Relaxed surfaces of KLiO (Cmce)

Miller indices refer to the conventional cell with roughly a = 8.7 Å, b = 6.4 Å, c = 6.4 Å. A slab's termination, or an adsorbate's site, needn't be the most stable one. Unless it was free, the lattice is the bulk crystal's, which may come from another functional.

A (100) slab (12 K, 12 Li and 12 O atoms), relaxed in r2SCAN:
36
Lattice="6.3585 0 0 0 6.3899 0 0 0 27.3113" pbc="T T F"
K 0 0 7.963
K 3.179 3.195 7.963
Li 2.406 0.783 9.308
Li 5.585 2.412 9.308
Li 0.773 3.978 9.308
Li 3.953 5.607 9.308
O 4.277 1.088 9.386
O 1.097 2.107 9.386
O 5.261 4.283 9.386
O 2.082 5.302 9.386
K 0 0 10.941
K 3.179 3.195 10.941
K 3.179 0 12.119
K 0 3.195 12.119
Li 5.559 0.81 13.656
O 1.078 1.064 13.656
O 4.257 2.131 13.656
Li 2.38 2.385 13.656
Li 3.979 4.005 13.656
O 2.102 4.258 13.656
O 5.281 5.326 13.656
Li 0.799 5.579 13.656
K 3.179 0 15.192
K 0 3.195 15.192
K 0 0 16.37
K 3.179 3.195 16.37
O 4.277 1.088 17.926
O 1.097 2.107 17.926
O 5.261 4.283 17.926
O 2.082 5.302 17.926
Li 2.406 0.783 18.003
Li 5.585 2.412 18.003
Li 0.773 3.978 18.003
Li 3.953 5.607 18.003
K 0 0 19.348
K 3.179 3.195 19.348

A (001) slab (8 K, 8 Li and 8 O atoms), relaxed in r2SCAN:
24
Lattice="5.3925 0 0 -1.6437 5.1359 0 0 0 28.3398" pbc="T T F"
K 4.387 1.292 7.974
Li 1.999 3.441 8.869
O 1.236 1.88 8.965
O 2.828 4.599 9.922
Li 0.551 0.62 10.146
K 3.083 1.654 10.923
K 0.567 3.483 11.165
Li 3.265 4.524 11.773
O 0.826 0.714 12.069
O 2.61 3.369 13.095
Li 1.481 1.865 13.379
K 4.186 0.922 14.095
K -0.437 4.214 14.245
Li 2.268 3.271 14.96
O 1.138 1.767 15.245
O 2.923 4.422 16.27
Li 0.483 0.612 16.566
K 3.182 1.653 17.175
K 0.666 3.482 17.417
Li 3.198 4.516 18.194
O 0.921 0.537 18.418
O 2.513 3.256 19.375
Li 1.749 1.695 19.471
K -0.638 3.844 20.366

A (100) slab (20 K, 20 Li and 20 O atoms), relaxed in r2SCAN with the first 16 atoms held:
60
Lattice="6.3585 0 0 0 6.3899 0 0 0 36.0224" pbc="T T F"
K 3.179 0 15.176
K 0 3.195 15.176
K 0 0 16.491
K 3.179 3.195 16.491
Li 2.389 0.802 18.011
O 4.261 1.068 18.011
O 1.082 2.127 18.011
Li 5.568 2.393 18.011
Li 0.791 3.997 18.011
O 5.277 4.263 18.011
O 2.097 5.322 18.011
Li 3.97 5.588 18.011
K 0 0 19.531
K 3.179 3.195 19.531
K 3.179 0 20.847
K 0 3.195 20.847
K 0 0 7.983
K 3.179 3.195 7.983
Li 2.406 0.783 9.323
Li 5.585 2.412 9.323
Li 0.774 3.978 9.323
Li 3.953 5.607 9.323
O 4.276 1.088 9.402
O 1.097 2.107 9.402
O 5.262 4.283 9.402
O 2.082 5.302 9.402
K 0 0 10.959
K 3.179 3.195 10.959
K 3.179 0 12.121
K 0 3.195 12.121
Li 5.563 0.806 13.68
O 1.08 1.066 13.667
O 4.259 2.129 13.667
Li 2.384 2.388 13.68
Li 3.975 4.001 13.68
O 2.099 4.261 13.667
O 5.279 5.323 13.667
Li 0.796 5.583 13.68
Li 5.563 0.806 22.342
Li 2.384 2.388 22.342
Li 3.975 4.001 22.342
Li 0.796 5.583 22.342
O 1.08 1.066 22.355
O 4.259 2.129 22.355
O 2.099 4.261 22.355
O 5.279 5.323 22.355
K 3.179 0 23.901
K 0 3.195 23.901
K 0 0 25.063
K 3.179 3.195 25.063
O 4.276 1.088 26.62
O 1.097 2.107 26.62
O 5.262 4.283 26.62
O 2.082 5.302 26.62
Li 2.406 0.783 26.699
Li 5.585 2.412 26.699
Li 0.774 3.978 26.699
Li 3.953 5.607 26.699
K 0 0 28.039
K 3.179 3.195 28.039
